Relaxed structures: I4/mcm Nb5Si3(110) on P3121 AlAsO4(10-12)

2 cells of Nb5Si3(110) on 1 of AlAsO4(10-12), with [001] along [1-210]; the film is strained by −0.5% and −1.8% in the plane and +0.9% along its normal. The learned potential PET-MAD placed the film on the substrate, for up to three pairs of terminations. DFT then relaxed up to 6 Å on each side of the interface, with the rest of the substrate held and the rest of the film rigid, and the same atoms of each slab alone.

The interface (18 Al, 18 As, 40 Nb, 72 O and 24 Si atoms), relaxed in r2SCAN+rVV10:
172
Lattice="4.9585 0 0 0 14.1191 0 0 0 48" pbc="T T F"
O 1.952 10.131 6.659
O 4.357 2.994 6.769
Al 1.204 10.624 8.114
As 3.777 3.529 8.177
O 1.302 12.415 8.216
O 2.121 3.3 8.448
O 4.474 10.21 8.407
O 4.05 5.206 8.501
As 0.341 13.622 8.898
O 1.412 0.66 9.549
O 2.016 9.915 9.548
Al 1.228 2.438 9.641
O 4.495 2.81 9.567
O 3.898 7.851 9.698
As 3.634 9.521 9.666
Al 3.548 6.181 9.781
O 4.324 12.903 10.098
O 1.872 5.862 10.22
O 1.779 2.931 11.247
O 4.163 10.066 11.171
O 4.462 5.811 11.58
As 1.164 6.375 11.634
Al 3.608 13.386 11.625
O 3.748 1.005 11.716
O 1.234 8.024 11.735
O 1.964 12.819 11.808
As 2.744 2.165 12.371
Al 0.2 9.298 12.367
O 1.958 5.67 12.927
O 4.48 12.693 12.98
O 3.716 3.352 13.074
Al 3.6 5.103 13.098
O 1.241 10.488 13.074
As 1.114 12.169 13.107
O 1.759 1.397 13.493
O 4.201 8.425 13.552
O 4.238 5.591 14.646
O 1.722 12.683 14.587
Al 1.12 1.886 15.042
As 3.593 8.939 15.033
O 1.236 3.636 15.065
O 3.72 10.62 15.066
O 4.437 1.319 15.212
O 2.001 8.415 15.16
As 0.252 4.8 15.774
Al 2.718 11.86 15.774
O 4.437 8.282 16.336
O 2.001 1.185 16.388
As 3.593 0.662 16.515
O 1.236 5.964 16.482
Al 1.12 7.715 16.506
O 3.72 13.1 16.482
O 4.238 4.009 16.902
O 1.722 11.037 16.96
O 4.201 1.176 17.996
O 1.759 8.204 18.055
As 1.114 11.551 18.441
Al 3.6 4.498 18.45
O 3.716 6.249 18.474
O 1.241 13.232 18.474
O 1.958 3.931 18.62
O 4.48 11.027 18.568
Al 0.239 0.353 19.182
As 2.731 7.412 19.182
O 1.958 10.894 19.744
O 4.48 3.798 19.796
O 1.241 1.593 19.89
As 1.114 3.274 19.924
O 3.716 8.576 19.891
Al 3.6 10.327 19.914
O 1.759 6.621 20.31
O 4.201 13.649 20.369
O 1.722 3.788 21.404
O 4.238 10.816 21.463
As 3.593 0.044 21.849
O 3.72 1.725 21.883
Al 1.12 7.11 21.859
O 1.236 8.861 21.882
O 4.413 6.523 21.985
O 2.001 13.639 21.977
Al 2.697 2.917 22.55
As 0.244 10.043 22.6
O 4.44 13.527 23.136
O 3.662 4.202 23.26
As 3.65 5.857 23.315
O 1.208 11.204 23.31
O 1.981 6.393 23.393
Al 1.13 12.979 23.359
O 1.755 1.919 23.646
O 4.215 9.252 23.704
O 4.393 6.385 24.718
O 1.147 4.171 24.752
O 1.665 13.543 24.904
O 4.351 2.056 24.978
As 0.988 2.534 24.984
Al 1.073 5.856 25.133
Al 3.442 9.787 25.205
O 1.931 8.859 25.299
O 3.332 11.509 25.295
As 2.249 12.52 26.21
Al 3.483 1.366 26.321
O 1.821 2.028 26.399
O 4.484 9.279 26.58
O 1.584 6.035 26.714
O 3.553 13.777 26.68
As 1.227 8.741 26.906
O 2.055 10.086 27.665
O 4.293 1.932 27.765
Nb 1.395 6.808 28.531
Nb 3.755 8.904 28.599
Nb 1.216 1.689 28.726
Nb 3.838 14.067 28.771
Si 1.418 4.271 29.492
Si 3.907 11.489 29.508
Nb 1.392 10.007 29.747
Nb 3.868 2.865 29.756
Nb 3.849 5.798 29.802
Nb 1.374 12.903 29.855
Si 0.104 7.91 30.685
Si 2.586 7.886 30.728
Si 2.581 0.859 30.823
Si 0.122 0.825 30.887
Nb 1.343 5.814 31.733
Nb 3.82 9.976 31.743
Nb 1.344 2.927 31.773
Nb 3.829 12.87 31.795
Si 3.822 4.357 31.974
Si 1.347 11.401 31.986
Nb 3.827 1.84 32.914
Nb 3.836 6.91 32.852
Nb 1.344 8.865 32.854
Nb 1.367 13.94 32.922
Si 1.352 2.036 34.34
Nb 0.108 4.363 34.34
Nb 2.592 4.364 34.34
Si 1.348 6.691 34.339
Si 3.831 9.096 34.34
Nb 0.113 11.424 34.34
Nb 2.587 11.423 34.34
Si 3.827 13.751 34.339
Nb 3.83 1.831 35.806
Nb 3.829 6.896 35.805
Nb 1.35 8.891 35.806
Nb 1.349 13.956 35.805
Si 3.829 4.364 36.697
Si 1.35 11.423 36.697
Nb 1.351 2.903 36.877
Nb 1.349 5.826 36.875
Nb 3.831 9.963 36.877
Nb 3.828 12.885 36.875
Si 0.11 0.833 37.943
Si 2.588 0.833 37.942
Si 0.109 7.893 37.942
Si 2.589 7.892 37.943
Nb 3.828 2.951 38.871
Nb 3.826 5.776 38.871
Nb 1.349 10.011 38.871
Nb 1.347 12.836 38.871
Si 1.347 4.366 39.062
Si 3.826 11.426 39.062
Nb 1.35 1.851 40.093
Nb 1.349 6.881 40.097
Nb 3.829 8.911 40.093
Nb 3.828 13.94 40.097
Nb 0.132 4.364 41.346
Nb 2.569 4.363 41.343
Nb 0.089 11.422 41.343
Nb 2.611 11.424 41.346
Si 3.828 2.08 41.386
Si 3.826 6.649 41.386
Si 1.349 9.139 41.386
Si 1.347 13.709 41.386

The strained slab of I4/mcm Nb5Si3(110) alone (40 Nb and 24 Si atoms), relaxed in r2SCAN+rVV10:
64
Lattice="4.9585 0 0 0 14.1191 0 0 0 25.92" pbc="T T F"
Nb 1.336 1.684 6.639
Nb 1.336 7.021 6.639
Nb 3.815 8.744 6.639
Nb 3.815 14.08 6.639
Si 1.336 4.353 7.192
Si 3.816 11.412 7.192
Nb 3.816 2.888 7.682
Nb 3.815 5.818 7.682
Nb 1.336 9.947 7.682
Nb 1.336 12.877 7.682
Si 0.096 0.823 8.694
Si 2.576 0.823 8.694
Si 0.096 7.883 8.694
Si 2.575 7.882 8.694
Nb 1.336 2.94 9.59
Nb 1.336 5.765 9.59
Nb 3.815 9.999 9.59
Nb 3.815 12.825 9.59
Si 3.815 4.353 9.864
Si 1.336 11.412 9.864
Nb 3.816 1.817 10.76
Nb 3.815 6.888 10.76
Nb 1.336 8.876 10.76
Nb 1.336 13.948 10.76
Si 1.338 2.025 12.215
Nb 0.093 4.352 12.215
Nb 2.578 4.353 12.214
Si 1.334 6.68 12.214
Si 3.817 9.085 12.215
Nb 0.099 11.413 12.214
Nb 2.573 11.412 12.215
Si 3.813 13.74 12.214
Nb 3.815 1.82 13.681
Nb 3.815 6.885 13.68
Nb 1.336 8.88 13.681
Nb 1.335 13.945 13.68
Si 3.815 4.353 14.572
Si 1.336 11.412 14.572
Nb 1.337 2.892 14.752
Nb 1.335 5.815 14.75
Nb 3.816 9.951 14.752
Nb 3.814 12.874 14.75
Si 0.095 0.822 15.818
Si 2.574 0.822 15.817
Si 0.095 7.882 15.817
Si 2.575 7.881 15.818
Nb 3.814 2.94 16.746
Nb 3.812 5.765 16.746
Nb 1.335 9.999 16.746
Nb 1.333 12.825 16.746
Si 1.333 4.355 16.937
Si 3.812 11.415 16.937
Nb 1.336 1.84 17.968
Nb 1.335 6.87 17.971
Nb 3.815 8.9 17.968
Nb 3.814 13.929 17.971
Nb 0.118 4.353 19.221
Nb 2.554 4.351 19.218
Nb 0.075 11.411 19.218
Nb 2.597 11.413 19.221
Si 3.814 2.069 19.261
Si 3.812 6.638 19.261
Si 1.335 9.128 19.261
Si 1.333 13.698 19.261

The interface (18 Al, 18 As, 40 Nb, 72 O and 24 Si atoms), relaxed in r2SCAN+rVV10:
172
Lattice="4.9585 0 0 0 14.1191 0 0 0 50.4" pbc="T T F"
O 1.952 10.131 7.316
O 4.357 2.994 7.426
As 3.777 3.529 8.834
Al 1.204 10.624 8.771
O 1.302 12.415 8.873
O 2.121 3.3 9.105
O 4.474 10.21 9.064
O 4.05 5.206 9.158
As 0.341 13.622 9.555
O 1.412 0.66 10.206
O 4.495 2.81 10.224
O 2.016 9.915 10.206
Al 1.228 2.438 10.299
As 3.634 9.521 10.323
Al 3.548 6.181 10.438
O 3.898 7.851 10.355
O 4.324 12.903 10.755
O 1.872 5.862 10.877
O 4.163 10.066 11.828
O 1.779 2.931 11.904
O 4.462 5.811 12.238
As 1.164 6.375 12.291
Al 3.608 13.386 12.282
O 3.748 1.005 12.373
O 1.234 8.024 12.392
O 1.964 12.819 12.465
As 2.744 2.165 13.028
Al 0.2 9.298 13.024
O 1.958 5.67 13.585
O 4.48 12.693 13.637
O 3.716 3.352 13.731
O 1.241 10.488 13.731
Al 3.6 5.103 13.755
As 1.114 12.169 13.764
O 1.759 1.397 14.15
O 4.201 8.425 14.209
O 1.722 12.683 15.245
O 4.238 5.591 15.303
Al 1.12 1.886 15.699
O 1.236 3.636 15.723
As 3.593 8.939 15.69
O 3.72 10.62 15.723
O 2.001 8.415 15.817
O 4.437 1.319 15.869
As 0.252 4.8 16.431
Al 2.718 11.86 16.431
O 2.001 1.185 17.045
O 4.437 8.282 16.993
O 1.236 5.964 17.14
O 3.72 13.1 17.139
As 3.593 0.662 17.172
Al 1.12 7.715 17.163
O 4.238 4.009 17.559
O 1.722 11.037 17.618
O 4.201 1.176 18.653
O 1.759 8.204 18.712
Al 3.6 4.498 19.107
O 3.716 6.249 19.131
As 1.114 11.551 19.098
O 1.241 13.232 19.131
O 4.48 11.027 19.225
O 1.958 3.931 19.277
Al 0.239 0.353 19.84
As 2.731 7.412 19.84
O 1.958 10.894 20.401
O 1.241 1.593 20.548
O 4.48 3.798 20.453
O 3.716 8.576 20.548
As 1.114 3.274 20.581
Al 3.6 10.327 20.572
O 1.759 6.621 20.967
O 4.201 13.649 21.026
O 1.722 3.788 22.061
O 4.238 10.816 22.12
As 3.593 0.044 22.507
O 3.72 1.725 22.54
Al 1.12 7.11 22.516
O 1.236 8.861 22.539
O 4.4 6.538 22.637
O 2.001 13.639 22.634
Al 2.674 2.893 23.221
As 0.287 10.08 23.234
O 4.474 13.546 23.782
O 3.707 4.173 23.871
As 3.634 5.816 23.931
O 1.287 11.224 23.898
O 1.958 6.372 24.032
Al 1.159 12.996 24.067
O 1.654 2.157 24.413
O 4.302 9.265 24.367
O 4.342 6.332 25.351
O 1.872 13.483 25.541
Al 1.056 5.971 25.749
As 1.123 2.662 25.914
O 1.431 4.333 25.94
Al 3.665 9.919 25.873
O 4.451 2.353 26.038
O 1.991 9.359 25.981
O 3.79 11.605 26.014
As 2.625 12.638 26.896
O 1.478 6.97 27.076
O 4.495 8.96 27.137
O 1.941 2.003 27.203
As 1.174 8.63 27.239
Al 3.633 1.448 27.339
O 3.781 13.876 27.333
O 4.152 2.161 28.845
O 1.679 9.158 28.753
Nb 0.442 2.229 30.483
Nb 2.928 2.237 30.51
Nb 0.438 9.289 30.543
Nb 2.953 9.281 30.534
Si 1.681 4.502 30.695
Si 4.175 6.998 30.676
Si 4.168 11.57 30.669
Si 1.689 14.081 30.686
Nb 4.164 4.731 31.912
Nb 1.693 6.786 31.913
Nb 1.69 11.793 31.898
Nb 4.169 13.85 31.912
Si 4.172 2.232 32.834
Si 1.694 9.293 32.845
Nb 4.168 7.881 33.15
Nb 1.688 0.828 33.161
Nb 1.686 3.638 33.166
Nb 4.167 10.706 33.153
Si 0.447 5.763 34.054
Si 2.928 5.762 34.056
Si 0.448 12.822 34.052
Si 2.928 12.822 34.051
Nb 4.167 0.774 35.091
Nb 4.166 3.689 35.092
Nb 1.688 7.836 35.09
Nb 1.687 10.749 35.09
Si 1.688 2.231 35.346
Si 4.168 9.292 35.336
Nb 1.687 4.765 36.197
Nb 4.168 6.759 36.197
Nb 4.166 11.825 36.197
Nb 1.688 13.819 36.197
Nb 0.451 2.233 37.663
Nb 2.925 2.232 37.663
Si 4.165 4.56 37.663
Si 1.69 6.965 37.664
Nb 0.445 9.291 37.663
Nb 2.93 9.293 37.663
Si 1.686 11.62 37.663
Si 4.169 14.024 37.664
Nb 1.689 4.748 39.092
Nb 4.169 6.776 39.092
Nb 4.168 11.808 39.092
Nb 1.69 13.835 39.092
Si 1.688 2.231 39.988
Si 4.168 9.29 39.988
Nb 4.169 0.809 40.245
Nb 4.168 3.659 40.243
Nb 1.69 7.869 40.245
Nb 1.688 10.718 40.243
Si 0.448 5.762 41.156
Si 2.927 5.763 41.155
Si 0.448 12.822 41.155
Si 2.927 12.822 41.156
Nb 1.688 0.761 42.178
Nb 1.687 3.704 42.172
Nb 4.167 7.82 42.178
Nb 4.166 10.763 42.172
Si 4.168 2.233 42.634
Si 1.689 9.293 42.634
Nb 4.163 4.911 43.218
Nb 1.686 6.606 43.22
Nb 1.684 11.97 43.218
Nb 4.165 13.666 43.22

The strained slab of I4/mcm Nb5Si3(110) alone (40 Nb and 24 Si atoms), relaxed in r2SCAN+rVV10:
64
Lattice="4.9585 0 0 0 14.1191 0 0 0 25.6" pbc="T T F"
Nb 0.419 2.216 6.516
Nb 2.943 2.216 6.51
Si 1.68 4.483 6.521
Si 4.159 7.008 6.521
Nb 0.464 9.275 6.51
Nb 2.898 9.275 6.516
Si 4.159 11.542 6.521
Si 1.68 14.068 6.521
Nb 4.158 4.711 7.751
Nb 1.679 6.78 7.751
Nb 1.679 11.77 7.751
Nb 4.159 13.84 7.751
Si 4.157 2.216 8.8
Si 1.678 9.275 8.8
Nb 1.679 0.813 9.034
Nb 1.679 3.618 9.034
Nb 4.158 7.873 9.034
Nb 4.158 10.678 9.034
Si 0.44 5.745 9.917
Si 2.919 5.745 9.918
Si 0.44 12.805 9.918
Si 2.919 12.805 9.917
Nb 4.159 0.748 10.976
Nb 4.159 3.683 10.976
Nb 1.68 7.807 10.976
Nb 1.679 10.743 10.976
Si 1.68 2.216 11.219
Si 4.159 9.275 11.219
Nb 1.679 4.748 12.071
Nb 4.16 6.742 12.071
Nb 4.158 11.808 12.071
Nb 1.681 13.802 12.071
Nb 0.443 2.216 13.538
Nb 2.917 2.215 13.538
Si 4.157 4.543 13.537
Si 1.682 6.948 13.538
Nb 0.437 9.275 13.538
Nb 2.922 9.276 13.538
Si 1.678 11.603 13.537
Si 4.161 14.007 13.538
Nb 1.681 4.731 14.966
Nb 4.161 6.759 14.966
Nb 4.16 11.791 14.966
Nb 1.682 13.818 14.966
Si 1.681 2.214 15.862
Si 4.16 9.273 15.862
Nb 4.162 0.792 16.119
Nb 4.16 3.642 16.117
Nb 1.682 7.852 16.119
Nb 1.68 10.701 16.117
Si 0.44 5.745 17.031
Si 2.919 5.746 17.029
Si 0.44 12.805 17.029
Si 2.919 12.805 17.031
Nb 1.679 3.687 18.047
Nb 4.158 10.746 18.047
Nb 1.68 0.744 18.052
Nb 4.159 7.803 18.052
Si 4.161 2.217 18.508
Si 1.681 9.276 18.508
Nb 4.155 4.894 19.093
Nb 1.678 6.589 19.094
Nb 1.676 11.954 19.093
Nb 4.157 13.649 19.094

The interface (18 Al, 18 As, 40 Nb, 72 O and 24 Si atoms), relaxed in r2SCAN+rVV10:
172
Lattice="4.9585 0 0 0 14.1191 0 0 0 50.4" pbc="T T F"
O 1.952 10.131 7.626
O 4.357 2.994 7.735
As 3.777 3.529 9.143
Al 1.204 10.624 9.081
O 1.302 12.415 9.183
O 2.121 3.3 9.415
O 4.474 10.21 9.374
O 4.05 5.206 9.467
As 0.341 13.622 9.865
O 1.412 0.66 10.516
O 4.495 2.81 10.534
O 2.016 9.915 10.515
Al 1.228 2.438 10.608
As 3.634 9.521 10.632
Al 3.548 6.181 10.748
O 3.898 7.851 10.665
O 4.324 12.903 11.064
O 1.872 5.862 11.187
O 4.163 10.066 12.138
O 1.779 2.931 12.213
O 4.462 5.811 12.547
As 1.164 6.375 12.601
Al 3.608 13.386 12.591
O 3.748 1.005 12.683
O 1.234 8.024 12.701
O 1.964 12.819 12.775
As 2.744 2.165 13.338
Al 0.2 9.298 13.334
O 1.958 5.67 13.894
O 4.48 12.693 13.946
O 3.716 3.352 14.041
O 1.241 10.488 14.04
Al 3.6 5.103 14.064
As 1.114 12.169 14.073
O 1.759 1.397 14.46
O 4.201 8.425 14.519
O 4.238 5.591 15.613
O 1.722 12.683 15.554
Al 1.12 1.886 16.009
O 1.236 3.636 16.032
As 3.593 8.939 15.999
O 3.72 10.62 16.033
O 2.001 8.415 16.127
O 4.437 1.319 16.179
As 0.252 4.8 16.741
Al 2.718 11.86 16.741
O 4.437 8.282 17.303
O 2.001 1.185 17.355
O 1.236 5.964 17.449
O 3.72 13.1 17.449
As 3.593 0.662 17.482
Al 1.12 7.715 17.473
O 4.238 4.009 17.868
O 1.722 11.037 17.927
O 4.201 1.176 18.962
O 1.759 8.204 19.021
Al 3.6 4.498 19.417
O 3.716 6.249 19.441
As 1.114 11.551 19.408
O 1.241 13.232 19.441
O 4.48 11.027 19.535
O 1.958 3.931 19.587
Al 0.239 0.353 20.149
As 2.731 7.412 20.149
O 1.958 10.894 20.711
O 4.48 3.798 20.763
O 1.241 1.593 20.857
As 1.114 3.274 20.89
O 3.716 8.576 20.858
Al 3.6 10.327 20.881
O 1.759 6.621 21.277
O 4.201 13.649 21.336
O 1.722 3.788 22.371
O 4.238 10.816 22.43
As 3.593 0.044 22.816
O 3.72 1.725 22.849
Al 1.12 7.11 22.825
O 1.236 8.861 22.849
O 2.001 13.639 22.943
O 4.438 6.624 23.106
Al 2.736 2.982 23.533
As 0.286 10.057 23.526
O 4.461 13.523 24.096
O 3.783 4.221 24.16
O 2.016 6.399 24.168
O 1.309 11.207 24.16
As 3.596 5.873 24.348
Al 1.141 12.949 24.337
O 4.288 9.338 24.718
O 1.682 2.296 24.773
O 4.137 6.244 25.892
O 1.764 13.331 25.912
As 1.176 2.924 26.237
Al 3.655 10.018 26.192
O 1.54 4.562 26.315
O 3.98 11.71 26.277
O 4.484 2.804 26.49
O 1.942 9.889 26.556
O 4.012 0.109 27.002
Al 0.501 5.822 26.969
O 1.528 7.252 26.953
As 2.97 12.881 27.03
Al 3.644 1.693 27.538
O 1.937 2.105 27.489
As 1.13 8.771 27.488
O 4.447 9.105 27.49
O 1.66 8.895 29.1
O 4.06 1.856 29.227
Si 0.225 5.415 29.472
Si 2.716 12.446 29.54
Si 2.732 5.377 29.7
Si 0.249 12.428 29.665
Nb 3.987 0.417 30.703
Nb 3.965 3.289 30.672
Nb 1.523 7.497 30.718
Nb 1.52 10.357 30.696
Si 1.531 1.866 30.977
Si 4.026 8.915 30.953
Nb 1.46 4.38 31.709
Nb 4.004 6.413 31.726
Nb 3.963 11.416 31.724
Nb 1.517 13.469 31.706
Nb 0.265 1.853 33.247
Si 3.977 4.206 33.198
Si 1.511 6.564 33.21
Nb 2.748 8.916 33.247
Si 1.499 11.271 33.203
Si 3.986 13.618 33.209
Nb 2.753 1.855 33.257
Nb 0.278 8.919 33.263
Nb 1.505 4.388 34.699
Nb 3.989 6.377 34.701
Nb 3.988 11.447 34.704
Nb 1.508 13.44 34.703
Si 1.507 1.854 35.585
Si 3.986 8.914 35.585
Nb 3.988 0.413 35.779
Nb 3.984 3.295 35.779
Nb 1.509 7.473 35.779
Nb 1.505 10.355 35.779
Si 0.268 5.383 36.804
Si 2.747 5.385 36.803
Si 0.267 12.444 36.803
Si 2.747 12.443 36.804
Nb 1.509 0.413 37.828
Nb 1.505 3.295 37.828
Nb 3.989 7.472 37.828
Nb 3.984 10.355 37.828
Si 3.985 1.854 38.019
Si 1.506 8.914 38.019
Nb 3.985 4.388 38.915
Nb 1.507 6.381 38.917
Nb 1.505 11.447 38.915
Nb 3.986 13.441 38.917
Nb 0.259 1.853 40.374
Nb 2.753 1.854 40.374
Si 1.503 4.171 40.358
Si 3.985 6.595 40.358
Nb 0.274 8.913 40.374
Nb 2.738 8.913 40.374
Si 3.982 11.231 40.358
Si 1.506 13.655 40.358
Nb 3.99 4.361 41.768
Nb 1.508 6.407 41.767
Nb 1.511 11.42 41.768
Nb 3.988 13.466 41.767
Nb 1.51 0.454 42.778
Si 3.989 1.852 42.814
Nb 1.507 3.258 42.774
Nb 3.989 7.514 42.778
Si 1.51 8.912 42.814
Nb 3.987 10.317 42.774

The strained slab of I4/mcm Nb5Si3(110) alone (40 Nb and 24 Si atoms), relaxed in r2SCAN+rVV10:
64
Lattice="4.9585 0 0 0 14.1191 0 0 0 26.88" pbc="T T F"
Si 0.28 5.392 6.854
Si 2.76 5.392 6.854
Si 0.28 12.452 6.854
Si 2.76 12.452 6.854
Nb 3.999 0.41 7.935
Nb 3.999 3.315 7.935
Nb 1.52 7.47 7.935
Nb 1.52 10.374 7.935
Si 1.52 1.863 7.975
Si 3.999 8.922 7.975
Nb 1.52 4.368 8.952
Nb 3.999 6.417 8.952
Nb 3.999 11.428 8.952
Nb 1.52 13.476 8.952
Nb 0.28 1.863 10.416
Nb 2.759 1.862 10.416
Si 3.998 4.203 10.409
Si 1.52 6.581 10.409
Nb 0.28 8.922 10.416
Nb 2.759 8.922 10.416
Si 1.519 11.263 10.409
Si 4 13.641 10.409
Nb 1.519 4.4 11.888
Nb 4 6.384 11.888
Nb 3.998 11.46 11.888
Nb 1.52 13.444 11.888
Si 1.519 1.863 12.773
Si 3.999 8.922 12.773
Nb 4.001 0.421 12.967
Nb 3.996 3.304 12.968
Nb 1.522 7.481 12.967
Nb 1.517 10.363 12.968
Si 0.28 5.392 13.992
Si 2.759 5.393 13.991
Si 0.28 12.453 13.991
Si 2.759 12.451 13.992
Nb 1.522 0.421 15.016
Nb 1.518 3.304 15.016
Nb 4.001 7.481 15.016
Nb 3.997 10.363 15.016
Si 3.997 1.863 15.207
Si 1.518 8.922 15.207
Nb 3.997 4.396 16.103
Nb 1.52 6.39 16.105
Nb 1.518 11.456 16.103
Nb 3.999 13.449 16.105
Si 1.515 4.18 17.547
Si 3.997 6.604 17.546
Si 3.995 11.239 17.547
Si 1.518 13.663 17.546
Nb 0.271 1.862 17.562
Nb 2.765 1.862 17.562
Nb 0.286 8.922 17.562
Nb 2.75 8.921 17.562
Nb 4.002 4.369 18.956
Nb 1.521 6.415 18.955
Nb 1.523 11.429 18.956
Nb 4 13.475 18.955
Nb 1.522 0.462 19.966
Si 4.001 1.861 20.002
Nb 1.52 3.266 19.962
Nb 4.002 7.522 19.966
Si 1.522 8.92 20.002
Nb 3.999 10.326 19.962
